Relaxed structures: P63/m Ca5P3O12F(11-20) on P42/mnm SnO2(110)

1 cell of Ca5P3O12F(11-20) on 5 of SnO2(110), with [0001] along [1-10]; the film is strained by −0.7% and −2.0% in the plane and +1.3% along its normal. The learned potential PET-MAD placed the film on the substrate, for up to three pairs of terminations. DFT then relaxed up to 6 Å on each side of the interface, with the rest of the substrate held and the rest of the film rigid, and the same atoms of each slab alone.

The strained slab of P63/m Ca5P3O12F(11-20) alone (40 Ca, 8 F, 96 O and 24 P atoms), relaxed in r2SCAN+rVV10:
168
Lattice="0 6.7203 0 -16.0241 0 0 0 0 33.6" pbc="T T F"
O -7.005 6.362 7.022
F -15.956 3.106 7.645
Ca -10.774 4.912 7.696
Ca -5.358 4.989 7.76
O -12.373 6.278 8.046
O -9.299 6.386 8.123
O -2.215 0.66 8.208
O -3.021 4.982 8.225
P -7.785 6.435 8.325
Ca -1.922 2.927 8.588
O -11.796 3.046 8.632
Ca -14.155 3.046 8.826
P -3.096 6.368 8.938
O -5.428 3.144 9.031
O -4.595 6.712 8.995
O -7.455 0.904 9.242
O -7.312 5.179 9.17
O -14.138 0.886 9.296
P -13.185 6.4 9.319
O -14.091 5.166 9.516
Ca -0.16 6.419 9.756
Ca -7.838 3.011 9.915
O -10.101 4.342 9.859
P -10.989 3.064 9.954
O -9.99 1.925 10.116
O -0.719 4.247 10.246
O -0.739 1.791 10.372
P -4.865 3.088 10.444
O -2.565 6.295 10.398
O -3.338 2.88 10.477
O -12.302 6.504 10.598
Ca -9.928 6.486 10.822
Ca -6.051 6.501 10.854
P -0.272 3.057 11.097
O -5.564 1.969 11.249
O -11.947 3.112 11.157
O -5.164 4.387 11.232
O -14.772 3.044 11.275
O -15.043 6.456 11.813
Ca -2.642 1.34 12.092
Ca -13.316 1.401 12.104
F -8.047 3.249 12.117
Ca -2.754 4.732 12.068
Ca -13.354 4.773 12.06
F -8.019 6.49 12.074
O -1.012 3.108 12.438
O -10.775 0.951 12.873
O -10.769 5.21 12.859
O -4.142 6.46 12.885
O -1.282 6.409 12.954
Ca -9.986 3.071 13.21
P -15.793 6.436 13.163
Ca -6.092 3.073 13.267
O -3.761 3.081 13.45
O -12.761 6.444 13.701
P -11.22 6.435 13.679
O -13.403 3.076 13.78
O -15.351 0.942 13.971
O -15.329 5.203 13.952
O -5.984 0.946 14.105
O -5.98 5.202 14.11
P -5.066 6.434 14.108
Ca -8.069 6.432 14.388
Ca -15.984 3.077 14.491
O -2.044 1.845 14.775
P -2.962 3.077 14.771
O -2.049 4.309 14.768
O -8.7 1.845 14.914
O -8.722 4.306 14.926
O -10.649 6.432 15.099
P -12.831 3.075 15.2
O -11.29 3.066 15.177
O -4.266 6.428 15.428
Ca -1.934 6.437 15.614
P -8.258 3.074 15.718
Ca -14.06 6.436 15.669
O -6.742 3.062 15.928
O -13.282 1.843 15.998
O -3.894 3.086 15.984
O -13.308 4.304 15.99
O -7.035 6.436 16.533
Ca -10.706 1.389 16.797
Ca -5.331 1.402 16.802
F -0.012 3.073 16.787
Ca -5.35 4.748 16.804
Ca -10.691 4.762 16.798
F -0.001 6.432 16.811
O -9.004 3.076 17.067
O -2.757 0.946 17.601
O -2.73 5.205 17.611
O -12.146 6.424 17.615
O -9.297 6.447 17.674
Ca -1.974 3.071 17.931
P -7.781 6.436 17.883
Ca -14.104 3.073 17.987
O -11.773 3.081 18.17
O -4.749 6.444 18.421
P -3.208 6.435 18.399
O -5.391 3.076 18.501
O -7.338 0.942 18.691
O -7.317 5.203 18.673
O -13.996 0.946 18.825
O -13.992 5.202 18.83
P -13.078 6.434 18.829
Ca -0.057 6.432 19.109
Ca -7.972 3.077 19.211
O -10.056 1.845 19.496
P -10.974 3.077 19.491
O -10.061 4.309 19.488
O -0.688 1.845 19.634
O -0.71 4.306 19.646
O -2.637 6.432 19.819
P -4.819 3.075 19.92
O -3.278 3.066 19.897
O -12.278 6.428 20.149
Ca -9.946 6.437 20.335
P -0.246 3.074 20.439
Ca -6.048 6.436 20.389
O -14.754 3.062 20.649
O -5.284 1.856 20.739
O -11.896 3.099 20.713
O -5.256 4.315 20.723
O -15.026 6.476 21.162
Ca -13.283 1.371 21.527
F -8.017 3.127 21.523
Ca -13.39 4.699 21.523
Ca -2.72 4.751 21.5
F -7.988 6.585 21.485
Ca -2.689 1.405 21.551
O -0.999 3.072 21.785
O -10.499 5.314 22.343
O -1.269 6.395 22.317
O -10.856 1.018 22.361
O -4.1 6.464 22.43
P -15.769 6.41 22.5
Ca -9.977 3.137 22.75
Ca -6.12 3.123 22.779
O -3.754 3.135 23.014
O -12.703 6.257 23.128
O -13.486 2.918 23.204
O -15.301 5.14 23.215
P -11.174 6.444 23.15
O -15.336 0.871 23.369
O -6.044 5.28 23.497
P -5.045 6.42 23.643
O -5.935 0.978 23.733
Ca -8.199 6.374 23.69
Ca -15.879 3.049 23.832
O -1.956 1.8 24.081
P -2.852 3.041 24.281
O -1.902 4.247 24.281
O -8.707 1.823 24.427
O -8.59 4.274 24.38
O -11.445 3.335 24.588
O -10.6 6.494 24.561
P -12.944 2.996 24.66
Ca -1.87 6.403 24.78
Ca -14.123 6.28 25.02
O -4.23 6.41 24.962
P -8.253 3.078 25.287
O -13.018 1.612 25.383
O -13.814 4.017 25.394
O -6.738 3.04 25.489
O -3.637 2.929 25.575
Ca -10.679 1.623 25.826
Ca -5.251 1.572 25.879
F -0.088 6.479 25.99
O -9.028 2.978 26.592
